Relaxed surfaces of Ca4Rh7Bi6 (Im-3m)

Miller indices refer to the conventional cell with roughly a = 9.0 Å. A slab's termination, or an adsorbate's site, needn't be the most stable one. Unless it was free, the lattice is the bulk crystal's, which may come from another functional.

A (111) slab (24 Bi, 16 Ca and 28 Rh atoms), relaxed in r2SCAN with the first 34 atoms held:
68
Lattice="12.6532 0 0 6.3266 10.958 0 0 0 24.4041" pbc="T T F"
Rh 6.327 3.653 10.093
Bi 12.653 4.992 11.04
Bi 10.65 8.462 11.04
Bi 14.656 8.462 11.04
Ca 0 0 11.384
Rh 3.163 0 11.384
Ca 6.327 0 11.384
Rh 9.49 0 11.384
Rh 1.582 2.739 11.384
Rh 11.072 2.739 11.384
Ca 3.163 5.479 11.384
Ca 9.49 5.479 11.384
Rh 4.745 8.218 11.384
Rh 7.908 8.218 11.384
Bi 4.323 2.496 11.728
Bi 8.33 2.496 11.728
Bi 6.327 5.966 11.728
Rh 12.653 7.305 12.676
Bi 2.003 1.157 13.623
Bi 10.65 1.157 13.623
Bi 6.327 8.645 13.623
Rh 4.745 0.913 13.967
Rh 7.908 0.913 13.967
Rh 3.163 3.653 13.967
Ca 6.327 3.653 13.967
Rh 9.49 3.653 13.967
Ca 12.653 3.653 13.967
Rh 4.745 6.392 13.967
Rh 7.908 6.392 13.967
Ca 9.49 9.132 13.967
Ca 15.816 9.132 13.967
Bi 10.65 6.149 14.311
Bi 14.656 6.149 14.311
Bi 12.653 9.618 14.311
Rh 0 0 8.313
Bi 6.327 1.294 8.3
Bi 4.284 4.832 8.3
Bi 8.369 4.832 8.3
Ca 12.653 7.305 8.5
Ca 3.136 1.811 8.848
Ca 9.517 1.811 8.848
Ca 6.327 7.336 8.848
Bi 12.653 2.517 8.976
Rh 10.953 4.664 9.014
Rh 14.354 4.664 9.014
Rh 9.515 7.153 9.014
Rh 15.791 7.153 9.014
Bi 8.506 9.7 8.976
Bi 16.8 9.7 8.976
Rh 11.216 10.099 9.014
Rh 14.09 10.099 9.014
Rh 0 0 15.299
Rh 11.194 4.53 16.338
Rh 14.112 4.53 16.338
Rh 9.52 7.429 16.338
Rh 15.786 7.429 16.338
Rh 10.979 9.957 16.338
Rh 14.327 9.957 16.338
Bi 6.327 1.191 16.358
Bi 4.195 4.883 16.358
Bi 8.458 4.883 16.358
Ca 3.154 1.821 16.485
Ca 9.499 1.821 16.485
Ca 6.327 7.316 16.485
Ca 12.653 7.305 16.849
Bi 12.653 2.397 17.066
Bi 8.402 9.76 17.066
Bi 16.904 9.76 17.066

A (211) slab (18 Bi, 12 Ca and 21 Rh atoms), relaxed in r2SCAN:
51
Lattice="7.7484 0 0 0 12.6532 0 0 0 25.978" pbc="T T F"
Ca 6.351 2.928 7.768
Bi 7.003 12.463 7.937
Bi 1.666 4.205 8.006
Bi 1.496 8.425 8.162
Rh 1.269 1.645 8.675
Rh 1.339 10.986 8.787
Ca 3.862 12.645 9.015
Ca 3.727 6.34 9.315
Rh 3.769 3.169 9.365
Rh 0.22 6.295 9.477
Rh 3.637 9.423 9.46
Bi 6.129 8.405 10.219
Rh 6.462 1.557 10.27
Rh 6.511 11.13 10.303
Bi 6.092 4.408 10.482
Bi 0.989 0.048 10.776
Ca 1.258 3.258 11.159
Ca 1.264 9.481 11.286
Bi 1.653 6.38 11.716
Bi 4.226 2.006 11.789
Bi 4.265 10.694 11.765
Rh 3.958 7.906 11.992
Rh 3.891 4.782 12.067
Rh 2.583 0.01 12.989
Ca 6.457 0.015 12.989
Rh 6.457 3.186 12.989
Ca 6.457 6.476 12.989
Rh 6.457 9.485 12.989
Rh 1.275 4.782 13.911
Rh 1.208 7.906 13.986
Bi 0.94 2.006 14.189
Bi 0.901 10.694 14.213
Bi 3.512 6.38 14.262
Ca 3.902 9.481 14.692
Ca 3.908 3.258 14.818
Bi 4.177 0.048 15.202
Bi 6.823 4.408 15.496
Rh 6.452 1.557 15.708
Rh 6.403 11.13 15.675
Bi 6.785 8.405 15.759
Rh 4.946 6.295 16.501
Rh 1.529 9.423 16.518
Rh 1.396 3.169 16.613
Ca 1.439 6.34 16.663
Ca 1.303 12.645 16.962
Rh 3.827 10.986 17.191
Rh 3.897 1.645 17.303
Bi 3.67 8.425 17.816
Bi 3.5 4.205 17.972
Bi 5.911 12.463 18.041
Ca 6.563 2.928 18.209

A (110) slab (12 Bi, 8 Ca and 14 Rh atoms), relaxed in r2SCAN with the first 15 atoms held:
34
Lattice="7.7484 0 0 -2.5828 7.3053 0 0 0 26.0915" pbc="T T F"
Rh 6.457 0.913 10.673
Rh -1.291 6.392 10.673
Ca 3.874 0 12.255
Bi 0.947 1.34 12.255
Ca -1.291 3.653 12.255
Rh 2.583 3.653 12.255
Bi 4.218 5.966 12.255
Rh 6.457 0.913 13.837
Rh -1.291 6.392 13.837
Bi 4.218 2.496 14.258
Bi 0.947 4.809 14.258
Rh 3.874 0 15.418
Ca 1.291 1.826 15.418
Rh -1.291 3.653 15.418
Ca 3.874 5.479 15.418
Bi 5.856 1.338 7.785
Bi -0.69 5.967 7.785
Rh 3.632 2.911 7.883
Rh 1.533 4.395 7.883
Ca 1.178 1.666 8.944
Ca 3.987 5.639 8.944
Rh 3.874 0 9.208
Rh -1.291 3.653 9.208
Bi 4.208 2.504 10.353
Bi 0.958 4.802 10.353
Bi 6.077 1.182 16.538
Bi -0.911 6.123 16.538
Rh 3.834 2.768 17.016
Rh 1.331 4.538 17.016
Rh 0 0 18.164
Ca 3.874 0 18.44
Ca -1.291 3.653 18.44
Bi 1.609 2.275 18.689
Bi 3.557 5.03 18.689

A (100) slab (18 Bi, 12 Ca and 21 Rh atoms), relaxed in r2SCAN with the first 17 atoms held:
51
Lattice="8.9471 0 0 0 8.9471 0 0 0 27.8445" pbc="T T F"
Rh 4.474 0 11.984
Ca 2.237 2.237 11.984
Ca 6.71 2.237 11.984
Rh 0 4.474 11.984
Ca 2.237 6.71 11.984
Ca 6.71 6.71 11.984
Bi 4.474 4.474 12.58
Rh 0 0 14.22
Bi 2.833 0 14.22
Bi 6.114 0 14.22
Rh 4.474 2.237 14.22
Bi 0 2.833 14.22
Rh 2.237 4.474 14.22
Rh 6.71 4.474 14.22
Bi 0 6.114 14.22
Rh 4.474 6.71 14.22
Bi 4.474 4.474 15.861
Ca 2.184 2.184 7.538
Ca 6.763 2.184 7.538
Ca 2.184 6.763 7.538
Ca 6.763 6.763 7.538
Rh 4.474 0 7.672
Rh 0 4.474 7.672
Bi 0 0 8.05
Bi 4.474 1.676 9.742
Bi 1.676 4.474 9.742
Bi 7.272 4.474 9.742
Bi 4.474 7.272 9.742
Rh 2.218 0 9.784
Rh 6.729 0 9.784
Rh 0 2.218 9.784
Rh 0 6.729 9.784
Rh 4.474 4.474 9.885
Bi 0 0 11.392
Rh 4.474 0 16.497
Ca 2.277 2.277 16.529
Ca 6.67 2.277 16.529
Rh 0 4.474 16.497
Ca 2.277 6.67 16.529
Ca 6.67 6.67 16.529
Bi 0 0 16.96
Rh 4.474 4.474 18.436
Rh 2.235 0 18.52
Rh 6.712 0 18.52
Rh 0 2.235 18.52
Rh 0 6.712 18.52
Bi 4.474 1.615 18.888
Bi 1.615 4.474 18.888
Bi 7.332 4.474 18.888
Bi 4.474 7.332 18.888
Bi 0 0 20.138

A (111) slab (48 Bi, 32 Ca and 56 Rh atoms), relaxed in r2SCAN with the first 66 atoms held:
136
Lattice="12.6532 0 0 0 21.9159 0 0 0 25.3513" pbc="T T F"
Bi 4.323 2.496 11.04
Bi 8.33 2.496 11.04
Bi 6.327 5.966 11.04
Bi 2.003 13.454 11.04
Bi 10.65 13.454 11.04
Bi 0 16.924 11.04
Ca 0 0 11.384
Rh 3.163 0 11.384
Ca 6.327 0 11.384
Rh 9.49 0 11.384
Rh 1.582 2.739 11.384
Rh 11.072 2.739 11.384
Ca 3.163 5.479 11.384
Ca 9.49 5.479 11.384
Rh 4.745 8.218 11.384
Rh 7.908 8.218 11.384
Ca 0 10.958 11.384
Rh 3.163 10.958 11.384
Ca 6.327 10.958 11.384
Rh 9.49 10.958 11.384
Rh 4.745 13.697 11.384
Rh 7.908 13.697 11.384
Ca 3.163 16.437 11.384
Ca 9.49 16.437 11.384
Rh 1.582 19.176 11.384
Rh 11.072 19.176 11.384
Bi 0 4.992 11.728
Bi 2.003 8.462 11.728
Bi 10.65 8.462 11.728
Bi 6.327 15.95 11.728
Bi 4.323 19.42 11.728
Bi 8.33 19.42 11.728
Rh 6.327 3.653 12.676
Rh 0 14.611 12.676
Bi 0 2.313 13.623
Bi 4.323 9.801 13.623
Bi 8.33 9.801 13.623
Bi 6.327 13.271 13.623
Bi 2.003 20.759 13.623
Bi 10.65 20.759 13.623
Ca 3.163 1.826 13.967
Ca 9.49 1.826 13.967
Rh 1.582 4.566 13.967
Rh 11.072 4.566 13.967
Ca 0 7.305 13.967
Rh 3.163 7.305 13.967
Ca 6.327 7.305 13.967
Rh 9.49 7.305 13.967
Rh 1.582 10.045 13.967
Rh 11.072 10.045 13.967
Ca 3.163 12.784 13.967
Ca 9.49 12.784 13.967
Rh 4.745 15.524 13.967
Rh 7.908 15.524 13.967
Ca 0 18.263 13.967
Rh 3.163 18.263 13.967
Ca 6.327 18.263 13.967
Rh 9.49 18.263 13.967
Rh 4.745 21.003 13.967
Rh 7.908 21.003 13.967
Bi 6.327 1.34 14.311
Bi 4.323 4.809 14.311
Bi 8.33 4.809 14.311
Bi 0 12.297 14.311
Bi 2.003 15.767 14.311
Bi 10.65 15.767 14.311
Bi 2.061 6.124 8.287
Bi 10.592 6.124 8.287
Bi 0 9.701 8.281
Bi 4.266 17.064 8.287
Bi 8.387 17.064 8.287
Bi 6.327 20.627 8.297
Rh 0 21.914 8.324
Ca 6.327 3.662 8.501
Ca 0 14.599 8.498
Ca 0 3.631 8.848
Ca 3.141 20.097 8.849
Ca 9.512 20.097 8.849
Ca 3.155 9.131 8.867
Ca 9.498 9.131 8.867
Ca 6.327 14.617 8.868
Rh 4.888 0.859 9.016
Rh 7.765 0.859 9.016
Bi 2.18 1.26 8.976
Bi 10.473 1.26 8.976
Rh 3.196 3.805 9.015
Rh 9.458 3.805 9.015
Rh 4.644 6.31 9.015
Rh 8.009 6.31 9.015
Bi 6.327 8.496 8.995
Rh 1.459 11.832 9.016
Rh 11.194 11.832 9.016
Bi 4.194 12.19 8.993
Bi 8.459 12.19 8.993
Rh 3.139 14.737 9.016
Rh 9.514 14.737 9.016
Rh 1.693 17.244 9.014
Rh 10.96 17.244 9.014
Bi 0 19.399 8.981
Rh 0 7.314 10.053
Rh 6.327 18.256 10.052
Rh 0 0.007 15.3
Rh 6.327 10.949 15.298
Rh 4.634 1.02 16.337
Rh 8.019 1.02 16.337
Rh 3.188 3.527 16.335
Rh 9.465 3.527 16.335
Rh 4.867 6.432 16.336
Rh 7.786 6.432 16.336
Rh 1.682 11.954 16.336
Rh 10.971 11.954 16.336
Rh 3.131 14.458 16.337
Rh 9.522 14.458 16.337
Rh 1.439 17.405 16.336
Rh 11.214 17.405 16.336
Bi 2.132 6.074 16.358
Bi 10.521 6.074 16.358
Bi 0 9.767 16.356
Bi 4.147 17.003 16.376
Bi 8.506 17.003 16.376
Bi 6.327 20.781 16.37
Ca 0 3.646 16.483
Ca 3.172 9.132 16.484
Ca 9.482 9.132 16.484
Ca 6.327 14.632 16.503
Ca 3.185 20.083 16.502
Ca 9.468 20.083 16.502
Ca 6.327 3.664 16.853
Ca 0 14.602 16.85
Rh 6.327 18.266 17.027
Bi 2.06 1.199 17.064
Bi 10.593 1.199 17.064
Bi 6.327 8.562 17.07
Bi 4.266 12.14 17.064
Bi 8.388 12.14 17.064
Bi 0 19.552 17.054
